Relaxed surfaces of B2SSe (P2/m)

Miller indices refer to the conventional cell with roughly a = 5.4 Å, b = 3.1 Å, c = 7.2 Å, beta = 104.5°. A slab's termination, or an adsorbate's site, needn't be the most stable one. Unless it was free, the lattice is the bulk crystal's, which may come from another functional.

A (001) slab (8 B, 4 S and 4 Se atoms), relaxed in r2SCAN+rVV10:
16
Lattice="3.1501 0 0 0 5.4502 0 0 0 24.5165" pbc="T T F"
Se 1.575 4.551 6.96
S 0 1.808 7.123
B 0 0.04 7.919
B 1.575 2.689 7.922
B 1.575 2.763 9.609
B 0 5.411 9.606
S 0 3.645 10.407
Se 1.575 0.898 10.566
Se 1.575 2.829 13.951
S 0 0.083 14.11
B 1.575 0.965 14.908
B 0 3.767 14.91
B 1.575 1.039 16.595
B 0 3.688 16.598
S 0 1.92 17.393
Se 1.575 4.627 17.556

A (001) slab (12 B, 6 S and 6 Se atoms), relaxed in r2SCAN+rVV10 with the first 8 atoms held:
24
Lattice="3.1501 0 0 0 5.4502 0 0 0 31.5325" pbc="T T F"
Se 1.575 2.829 13.966
S 0 0.084 14.126
B 1.575 0.966 14.923
B 0 3.768 14.923
B 1.575 1.039 16.609
B 0 3.688 16.61
S 0 1.921 17.406
Se 1.575 4.626 17.566
Se 1.575 4.551 6.96
S 0 1.808 7.123
B 0 0.04 7.919
B 1.575 2.689 7.922
B 1.575 2.763 9.609
B 0 5.411 9.606
S 0 3.645 10.407
Se 1.575 0.898 10.566
Se 1.575 1.107 20.967
S 0 3.811 21.126
B 0 2.045 21.926
B 1.575 4.693 21.924
B 0 1.966 23.614
B 1.575 4.767 23.611
S 0 0.197 24.409
Se 1.575 2.905 24.572
